Ag2MnPbSe4 (I-42m)

This crystal was built from Ag2HgSnTe4 (I-42m; itself a constructed crystal) by replacing Sn by Pb, then replacing Hg by Mn, then replacing Te by Se.

Our DFT code relaxed the cell in r2SCAN, with our DFT code's soft PAW datasets, plane waves to 500 eV, Gaussian smearing of 0.1 eV. A copy was also relaxed with the hybrid HSE06 (our DFT code) and PBEsol (our DFT code).

Computing times, on virtual CPUs of a shared AMD EPYC server
Method | k-points | One run
r2SCAN (our DFT code) | 7×7×7 | 3.1 min on 2 CPUs
PBEsol (our DFT code) | 7×7×7 | 2.4 min on 1 CPU
r2SCAN-L (VASP) | 7×7×7 | not given
r2SCAN (our DFT code, second run) | 7×7×7 | 93 s on 2 CPUs
HSE06 (our DFT code) | 6×6×6 | 1.8 min on 16 CPUs
PBEsol+DMFT (w2dynamics) | 6×6×6 | not given
One run is the wall time to compute the 8-atom cell from scratch, at fixed geometry with those k-points, plus any analysis of its bands, orbitals and charges, which differs between methods. DMFT's k-points and times are for primitive cells, which can have fewer atoms, and one run covers its bands and all the iterations of its loop.

r2SCAN tends to overstate a metal's moments. The formation energy's elemental references include antiferromagnetic fcc Mn. HSE06 tends to make a metal's bands too wide and its moments too large, so a GGA is often nearer to measurement. Bulk Ag2MnPbSe4 was computed with parallel spins. At its relaxed geometry under PBEsol, the lower of two antiparallel starts ends about 145 meV per magnetic atom higher, and no other order was tried. That test may not hold for r2SCAN, which finds much larger moments.

The crystal is tetragonal (I-42m). Its primitive cell in POSCAR format:
Ag2MnPbSe4
1.0
-3.0025 3.0025 6.1394
3.0025 -3.0025 6.1394
3.0025 3.0025 -6.1394
Ag Pb Se Mn
2 1 4 1
Direct
0.25 0.75 0.5
0.75 0.25 0.5
0.5 0.5 0
0.1027 0.6463 0
0.3537 0.3537 0.4565
0.6463 0.1027 0
0.8973 0.8973 0.5435
0 0 0

At 0 K, r2SCAN finds no imaginary vibration at the zone centre.

Formation energy (eV/atom): r2SCAN gives −0.378, HSE06 gives −0.409, PBEsol gives −0.177
Spin moment per atom (μB): r2SCAN gives 0.50, HSE06 gives 0.62, PBEsol gives 0.38
Volume per atom (Å³): r2SCAN gives 27.67, HSE06 gives 28.16, PBEsol gives 26.28
Bulk modulus (GPa): PBEsol gives 53

It has no band gap in r2SCAN. It has none in HSE06 either. Dynamical mean-field theory (PBEsol+DMFT in w2dynamics; U = 6 eV and J = 0.76 eV on Mn d; a static U of 3 eV on Se p) describes the paramagnet at 600 K. Such results depend on U and J, and some true Mott insulators stay metals. The paramagnet is a metal whose carriers scatter off the localised d electrons of Mn, so no mass enhancement is given. It has unscreened d moments of up to 4.3 μB.